Relaxed structures: amorphous As35Ge9S56

A learned potential made each cell by melting and quenching, and DFT then relaxed it at 0 K.

A cell of the glass, with its volume free (As34Ge9S55), relaxed in r2SCAN+rVV10:
98
Lattice="13.7785 0 0 0 13.7785 0 0 0 13.7785" pbc="T T T"
As 0.446 11.701 0.081
S 10.55 7.069 0.416
S 10.976 3.639 0.501
Ge 4.112 11.54 0.573
As 8.255 12.53 0.751
S 5.971 10.324 0.888
As 9.367 1.036 1.038
As 12.104 5.534 1.117
S 1.102 13.714 1.069
As 0.936 8.359 1.929
S 13.695 10.37 1.881
As 6.444 13.526 2.307
S 3.172 8.583 2.375
S 11.083 0.825 2.481
S 7.721 1.607 2.518
S 3.071 12.018 2.467
S 10.375 11.411 2.65
S 0.041 3.229 2.891
S 8.428 8.533 2.878
S 6.871 5.633 3.085
S 11.297 5.709 3.225
S 3.667 2.399 3.616
As 3.471 10.222 3.856
S 2.52 5.636 4.032
Ge 9.833 9.787 4.057
S 6.892 12.041 4.107
As 10.231 13.238 4.057
Ge 1.834 3.547 4.194
As 6.865 7.585 4.262
As 12.188 3.971 4.364
S 11.789 8.83 4.643
As 6.584 4.095 4.702
As 0.806 6.789 5.045
S 1.508 10.268 5.017
S 12.277 13.222 5.004
S 3.698 13.155 5.498
As 6.027 13.543 5.534
Ge 3.439 1.565 5.704
As 8.907 4.167 5.758
S 8.906 1.841 5.876
S 8.354 7.104 5.904
S 13.347 5.117 5.969
S 9.276 10.536 6.098
S 1.531 2.585 6.198
S 5.443 5.304 6.232
S 3.856 8.137 6.439
Ge 11.208 9.519 6.668
As 2.609 9.969 7.043
Ge 11.826 12.872 7.149
As 2.168 6.811 7.178
S 4.907 2.155 7.343
As 6.996 6.3 7.562
S 6.271 12.525 7.564
As 11.846 2.435 7.73
S 11.106 7.591 7.788
S 12.593 10.862 7.781
S 8.314 4.505 7.927
As 9.463 1.57 8.049
S 9.79 13.147 8.003
S 13.147 0.626 8.099
S 1.157 8.609 8.134
Ge 4.834 0.223 8.502
S 2.686 13.337 8.636
S 11.847 3.303 9.843
Ge 10.575 8.168 9.87
As 0.275 3.167 10.257
S 10.014 10.285 10.279
S 8.799 6.908 10.425
S 5.639 0.919 10.471
As 3.718 4.333 10.455
S 0.602 11.54 10.463
S 5.929 4.718 10.763
As 12.41 12.711 10.949
As 2.233 13.064 10.857
S 2.787 6.309 11.09
S 12.361 7.697 11.1
S 6.411 9.23 11.165
As 0.285 0.827 11.294
S 8.822 2.854 11.436
As 5.757 12.815 11.771
S 3.113 2.73 12.041
S 0 4.349 12.145
As 8.016 8.006 12.224
As 6.84 3.355 12.409
As 9.652 9.929 12.449
As 9.827 4.622 12.532
S 7.747 13.551 12.532
S 3.245 10.295 12.686
As 11.785 8.666 13.05
Ge 5.109 9.098 12.957
As 11.927 12.225 13.222
As 2.865 6.223 13.347
As 1.476 3.336 13.545
S 1.197 7.796 13.484
S 4.503 13.588 13.526
As 13.632 1.357 13.649
S 7.882 4.916 13.673
S 4.949 7.035 13.773

A cell of the glass, with its volume free (As36Ge9S57), relaxed in r2SCAN+rVV10:
102
Lattice="13.9528 0 0 0 13.9528 0 0 0 13.9528" pbc="T T T"
S 1.92 7.199 0.008
S 12.07 4.7 0.325
S 6.551 1.032 0.39
S 13.616 9.675 0.49
As 0.288 4.215 0.603
As 1.596 10.831 0.611
S 9.781 13.265 0.74
S 13.094 13.072 0.892
Ge 6.539 8.666 0.979
S 0.519 2.031 1.105
S 7.928 10.46 1.059
As 12.352 1.216 1.255
S 4.193 5.146 1.403
S 4.46 8.946 1.685
S 4.702 12.176 1.781
S 9.514 2.933 2.106
As 10.589 4.951 2.084
As 2.599 6.635 2.07
S 7.484 7.002 2.135
As 13.044 8.837 2.521
S 3.629 1.745 2.682
As 0.569 5.358 2.791
Ge 5.711 5.864 2.874
As 11.585 10.871 3.156
Ge 4.17 13.656 3.347
S 12.175 0.822 3.52
S 6.696 4.032 3.658
S 0.961 9.227 3.757
Ge 10.741 2.45 3.904
As 1.714 1.85 4.006
S 11.684 4.482 4.033
S 10.009 9.557 4.094
S 1.668 4.124 4.333
As 8.458 11.196 4.259
S 2.41 12.692 4.359
S 4.647 6.987 4.489
S 5.908 13.827 4.726
S 6.817 9.788 4.853
S 12.604 11.585 5.018
As 5.117 3.558 5.222
Ge 13.655 9.705 5.572
S 9.729 1.737 5.737
S 12.555 7.749 5.674
S 2.586 1.716 6.167
As 8.524 3.621 6.258
As 5.382 5.812 6.301
S 8.875 12.132 6.298
As 5.027 12.527 6.329
S 9.034 7.23 6.37
As 2.667 13.415 6.491
S 6.548 2.583 6.685
As 7.389 8.775 6.778
S 3.718 9.322 7.134
As 10.887 8.266 7.164
As 13.202 0.988 7.34
S 3.398 5.711 7.39
S 0.317 10.498 7.583
As 12.375 3.395 7.775
As 8.697 10.613 7.932
As 6.441 13.338 8.225
S 0.517 4.184 8.282
S 11.573 13.65 8.295
S 9.161 3.583 8.421
Ge 3.817 7.57 8.55
S 11.225 6.579 8.63
As 2.315 10.244 8.644
S 6.718 11.207 8.945
S 0.546 0.728 9.18
As 7.203 4.434 9.225
As 13.312 7.292 9.341
S 5.703 7.339 9.694
S 4.717 13.765 9.673
S 11.895 3.337 9.981
S 2.253 8.356 9.955
As 13.024 13.11 9.975
S 6.485 2.486 10.146
As 0.113 3.89 10.499
S 12.659 9.06 10.673
As 9.926 1.145 10.778
As 4.254 11.854 10.755
S 3.671 4.555 10.901
S 8.176 5.327 11.077
S 13.635 6.026 11.188
S 9.569 10.126 11.301
S 8.422 13.403 11.33
As 10.732 8.129 11.382
As 4.624 6.493 11.567
As 2.27 13.11 11.617
As 5.22 3.138 11.831
As 12.08 0.517 11.867
S 1.114 11.319 12.388
S 5.662 11.764 12.513
As 6.563 5.188 12.588
S 9.404 2.358 12.67
S 6.827 8.359 12.75
Ge 8.778 9.391 13.239
S 3.096 0.372 13.277
Ge 8.458 0.455 13.3
As 11.494 12.505 13.329
S 10.544 8.139 13.732
As 3.243 9.057 13.709
Ge 5.04 13.377 13.898

A cell of the glass, with its volume free (As34Ge9S55), relaxed in r2SCAN+rVV10:
98
Lattice="13.8716 0 0 0 13.8716 0 0 0 13.8716" pbc="T T T"
As 5.583 2.176 0.283
S 1.937 3.576 0.42
S 7.78 2.738 0.563
S 11.908 9.213 0.581
As 9.473 13.33 0.684
S 10.493 5.412 0.937
As 8.602 10.986 0.937
S 3.617 13.265 0.972
Ge 7.071 4.764 1.201
S 4.939 4.188 1.322
As 9.027 7.076 1.294
S 12.309 2.58 1.369
As 10.567 9.985 2.195
As 4.949 0.684 2.271
As 4.114 7.235 2.343
As 1.777 4.727 2.4
S 13.606 5.706 2.386
S 6.648 13.069 2.444
S 2.248 8.517 2.505
As 11.92 12.072 2.501
S 5.722 8.866 2.598
S 10.249 13.56 2.81
S 8.011 5.834 2.947
As 12.723 3.8 3.262
As 3.202 10.429 3.288
S 0.973 3.122 3.778
S 1.193 11.282 3.982
S 7.573 2.006 4.226
As 13.508 9.646 4.212
As 5.407 4.83 4.49
S 3.897 6.493 4.495
As 7.504 13.606 4.501
S 7.523 10.546 4.717
S 4.054 3.025 4.774
S 11.835 11.255 4.792
S 13.651 0.453 4.888
As 5.904 8.873 4.863
S 3.951 9.931 5.376
Ge 5.833 2.007 5.629
As 12.048 7.19 5.781
S 5.576 13.679 5.774
As 1.828 0.209 5.899
As 12.064 13.287 6.02
S 13.712 8.717 6.247
S 13.162 5.28 6.319
S 8.798 8.05 6.585
As 8.767 10.304 6.593
S 10.874 2.354 6.856
As 5.769 5.258 6.938
As 1.597 11.815 7.059
S 6.488 3.176 7.429
S 3.626 4.929 7.603
S 1.481 1.517 7.659
Ge 11.737 4.262 7.717
As 2.814 7.029 7.735
S 8.771 13.767 7.669
As 10.65 7.612 7.882
As 13.196 12.242 7.926
S 9.917 5.49 8.063
S 4.669 8.326 8.145
As 6.861 10.724 8.203
As 9.571 1.795 8.671
As 0.525 0.143 9.215
S 2.14 12.422 9.173
S 5.623 13.704 9.189
S 13.09 3.882 9.43
As 7.714 12.773 9.417
S 13.816 7.992 9.492
S 6.925 5.889 9.948
S 7.557 9.36 9.851
S 11.116 0.73 9.965
As 4.361 2.6 9.969
As 1.725 6.613 9.956
Ge 5.885 7.842 9.976
As 2.727 8.727 10.814
Ge 11.975 2.591 10.893
S 6.464 2.721 10.869
S 3.724 4.487 11.098
S 12.459 10.447 11.073
Ge 4.807 13.483 11.246
S 3.289 1.188 11.459
S 10.507 7.241 11.457
As 5.88 4.783 11.676
As 13.205 8.331 11.659
S 4.637 7.901 11.825
S 10.248 3.539 11.877
S 3.973 11.533 11.907
S 13.621 1.776 12.152
Ge 11.078 5.549 12.608
S 13.319 5.354 12.72
S 1.489 8.766 12.655
S 9.041 10.363 12.73
S 6.453 13.504 12.796
Ge 11.242 10.663 12.886
Ge 13.685 3.386 13.7
S 7.444 6.461 13.652
S 11.526 12.781 13.67
As 5.146 11.907 13.827

A cell of the glass, with its volume free (As36Ge9S57), relaxed in r2SCAN+rVV10:
102
Lattice="13.979 0 0 0 13.979 0 0 0 13.979" pbc="T T T"
S 6.191 4.369 0.048
As 3.355 12.538 0.03
S 7.182 0.757 0.112
As 0.839 12.089 0.295
S 6.251 8.097 0.466
S 10.054 2.635 0.626
Ge 9.306 0.526 0.741
S 0.76 0.329 0.821
As 12.244 2.641 1.215
As 5.434 10.006 1.393
S 0.358 7.356 1.524
As 8.519 10.646 1.544
As 0.291 5.074 1.706
S 12.02 4.785 1.887
S 10.685 10.737 2.178
As 2.126 9.932 2.74
S 4.069 8.785 2.773
Ge 0.078 0.269 2.946
S 4.788 1.756 2.918
As 7.484 12.565 2.85
S 9.38 13.862 2.861
S 12.245 1.565 3.234
As 5.403 5.368 3.167
S 7.683 5.476 3.188
As 7.806 3.214 3.414
As 10.422 8.872 3.446
S 4.033 12.399 3.542
As 0.588 8.18 3.632
As 7.929 9.312 3.586
S 13.544 12.174 3.561
As 2.338 6.383 3.806
S 0.792 4.757 3.908
Ge 3.549 0.47 4.258
S 1.45 1.237 4.404
As 5.522 3.242 4.474
S 7.78 11.284 4.72
As 2.362 11.335 4.802
S 9.242 3.182 5.208
As 5.22 6.779 5.282
S 11.32 9.617 5.355
As 10.909 11.841 5.527
S 9.465 6.585 5.749
As 8.94 1.057 5.858
S 3.106 6.206 5.907
S 12.813 6.413 5.878
As 13.329 12.493 5.864
As 12.467 4.165 6.095
S 3.61 9.983 6.14
As 6.101 13.711 6.228
S 4.024 0.604 6.445
S 0.203 10.518 6.389
S 6.134 5.352 6.787
S 0.321 3.375 7.193
Ge 7.828 6.698 7.244
S 10.736 0.983 7.261
S 7.203 1.367 7.333
As 11.114 6.816 7.34
S 7.247 8.839 7.608
S 10.266 11.453 7.659
S 6.096 12.061 7.78
As 2.218 10.029 7.919
S 11.157 4.613 7.951
As 0.343 8.443 8.687
As 9.779 13.435 8.692
As 0.233 4.694 9.008
S 2.207 11.997 9.01
S 3.672 8.708 9.155
S 8.527 6.215 9.324
S 13.052 10.03 9.546
As 5.455 13.262 9.552
Ge 7.933 8.365 9.678
S 2.252 4.064 9.804
S 11.554 13.189 10.098
As 12.63 3.291 10.408
As 2.053 7.774 10.431
S 9.644 9.647 10.362
S 11.804 6.764 10.58
As 3.853 11.643 10.563
S 9.292 1.697 11.072
S 5.877 2.174 11.138
S 5.084 5.296 11.129
S 6.309 8.6 11.142
S 7.071 12.67 11.055
Ge 13.641 10.241 11.688
Ge 7.419 0.744 11.849
S 0.027 2.201 11.805
As 6.871 4.115 11.841
Ge 10.693 8.281 11.79
As 11.117 0.573 11.863
Ge 1.526 3.827 11.904
S 3.369 13.398 11.92
As 12.208 5.126 12.085
S 1.586 9.219 12.115
S 0.017 12.408 12.183
S 0.401 5.696 12.518
As 7.656 9.094 12.929
S 9.146 7.336 13.099
S 12 9.551 13.07
S 3.112 3.328 13.344
As 4.297 5.314 13.272
S 10.265 13.023 13.353
S 4.143 10.454 13.588

A cell of the glass, with its volume free (As34Ge9S55), relaxed in r2SCAN+rVV10:
98
Lattice="13.8775 0 0 0 13.8775 0 0 0 13.8775" pbc="T T T"
As 8.46 11.407 0.136
As 3.287 12.041 0.108
S 1.165 5.675 0.432
S 3.809 8.489 0.431
S 6.5 10.306 0.447
S 7.309 6.837 0.547
S 13.161 8.699 0.663
S 13.079 1.608 1.036
S 2.412 2.794 0.963
As 6.506 2.706 1.229
S 11.789 5.835 1.328
S 1.727 13.269 1.254
S 9.582 9.845 1.412
S 10.028 2.488 1.619
Ge 7.621 8.77 1.601
S 8.132 13.098 1.636
As 5.923 13.653 1.864
As 12.049 7.829 2.443
As 3.59 1.584 2.502
S 8.271 2.9 2.591
S 4.947 11.651 2.642
S 5.079 3.292 2.863
S 13.156 10.543 3.453
S 13.84 7.139 3.706
S 7.053 8.514 3.727
As 1.052 9.141 3.77
As 6.518 6.283 3.971
As 1.681 1.99 4.065
S 1.985 4.2 4.334
As 3.531 12.218 4.294
S 10.343 12.341 4.52
S 11.497 1.723 4.901
S 4.654 0.121 5.129
S 4.733 6.516 5.284
S 4.462 10.391 5.3
As 9.111 10.606 5.347
S 8.134 5.925 5.619
S 10.766 9.039 5.672
As 12.525 10.447 5.653
Ge 10.724 0.003 6.111
As 2.793 0.931 6.153
S 8.382 2.53 6.159
As 10.516 3.278 6.176
As 0.534 8.866 6.206
Ge 2.161 4.021 6.541
As 5.778 8.055 6.604
S 7.398 13.026 6.611
S 3.902 2.71 6.947
S 0.242 3.055 7.267
Ge 3.531 10.376 7.312
S 1.349 10.752 7.27
S 12.416 13.248 7.442
As 8.761 0.758 7.488
As 8.809 11.573 7.643
S 12.11 6.232 7.682
As 7.411 6.431 7.676
S 2.005 5.868 7.764
S 6.215 4.563 8.065
S 4.197 8.413 8.179
Ge 13.876 5.006 8.302
S 11.04 2.688 8.392
S 7.341 10.056 8.443
S 4.202 12.185 8.443
As 12.291 0.897 9.104
As 6.032 1.123 9.442
As 11.991 10.001 9.396
Ge 5.943 11.406 9.615
As 11.775 6.53 9.917
S 3.856 0.955 10.075
S 10.483 0.123 10.348
As 5.679 4.861 10.288
S 13.156 8.322 10.343
S 13.29 11.606 10.365
As 8.732 3.797 10.492
S 13.326 4.959 10.466
S 7.021 13.181 10.468
S 10.252 10.356 10.905
S 7.658 5.731 10.998
As 2.707 10.273 10.955
S 2.298 3.576 11.228
S 2.49 7.107 11.186
As 6.461 2.7 11.342
S 5.857 8.229 11.302
Ge 11.378 12.205 11.37
As 5.071 10.302 11.654
S 2.35 12.285 11.918
As 3.822 2.039 12.027
S 10.155 3.776 12.223
Ge 2.531 5.35 12.561
As 2.076 8.658 12.751
As 11.973 1.05 13.032
S 4.659 5.16 13.314
Ge 5.396 7.293 13.304
As 9.614 1.868 13.371
S 11.597 12.7 13.519
As 13.096 6.637 13.552
S 5.067 13.467 13.631
As 1.196 1.178 13.818

A cell of the glass, with its volume free (As36Ge9S57), relaxed in r2SCAN+rVV10:
102
Lattice="13.9522 0 0 0 13.9522 0 0 0 13.9522" pbc="T T T"
As 10.788 4.598 0.034
S 5.142 5.506 0.138
S 4.23 0.135 0.204
As 13.829 9.077 0.448
S 6.887 11.768 0.399
S 0.69 0.358 0.532
As 4.639 11.918 0.764
As 6.607 6.769 1.303
As 0.181 12.302 1.397
S 7.947 3.573 2.161
S 11.441 4.27 2.215
S 5.055 8.214 2.161
S 9.988 0.702 2.302
S 4.67 2.524 2.363
As 6.752 1.632 2.537
As 7.402 12.072 2.621
S 0.176 9.207 2.693
S 2.305 6.1 2.793
S 1.988 12.217 2.848
Ge 9.905 2.842 2.902
As 2.302 9.973 2.884
S 5.149 12.229 2.979
S 7.995 9.9 3.077
S 11.178 11.47 3.126
S 0.829 3.023 3.408
Ge 4.152 6.938 3.767
S 13.217 0.116 3.97
Ge 11.036 13.53 3.956
As 4.156 3.627 4.213
As 9.858 10.088 4.304
Ge 1.208 5.003 4.411
S 5.632 5.338 4.367
S 7.085 1.576 4.794
As 13.695 2.017 5.124
S 10.214 2.866 5.147
S 13.238 5.937 5.123
As 2.244 9.752 5.391
As 4.994 1.739 5.585
As 9.364 4.864 5.588
S 7.049 12.203 5.643
S 3.645 7.994 5.657
As 3.911 11.604 5.779
As 5.952 10.187 6.02
S 10.184 13.492 6.018
S 1.605 1.117 6.076
As 9.108 11.557 6.31
S 2.079 4.838 6.448
S 0.184 12.016 6.969
As 13.851 5.18 7.172
As 13.187 8.799 7.197
As 7.445 3.896 7.315
S 10.739 5.02 7.354
S 5.44 2.851 7.482
S 8.025 7.299 7.467
S 10.926 8.901 7.598
Ge 0.584 0.102 7.791
S 3.694 12.222 7.903
S 5.021 6.463 7.969
S 12.762 1.372 8.316
Ge 10.086 6.986 8.266
S 6.169 9.999 8.26
S 13.814 7.089 8.504
S 8.72 2.589 8.561
As 7.464 0.67 8.785
As 13.692 10.779 8.842
As 6.954 5.851 8.852
S 2.751 9.057 8.947
S 11.703 11.792 9.015
As 4.341 10.673 9.373
As 3.443 5.743 9.458
S 1.915 0.09 9.575
S 9.201 13.753 9.932
As 1.276 2.155 10.312
S 10.137 6.388 10.401
As 5.73 1.119 10.541
As 12.928 1.178 10.601
S 4.667 4.38 10.743
S 9.019 10.039 10.732
As 3.282 7.854 10.788
S 11.824 3.117 10.992
Ge 11.039 11.146 11.071
S 6.074 12.998 11.235
S 0.933 5.134 11.537
S 6.639 7.52 11.545
Ge 10.17 8.333 11.536
S 12.201 9.242 11.496
As 0.961 7.422 11.642
S 7.861 4.029 11.93
As 8.342 12.976 11.914
Ge 6.143 5.416 12.111
S 2.374 2.062 12.307
As 6.652 2.192 12.643
S 11.067 12.643 12.581
As 2.307 13.845 12.967
S 8.439 0.954 13.143
As 12.375 2.851 13.158
As 7.355 8.48 13.458
As 0.142 4.703 13.615
S 9.509 7.738 13.606
S 12.346 6.202 13.669
S 0.986 10.965 13.705
S 1.615 7.702 13.809
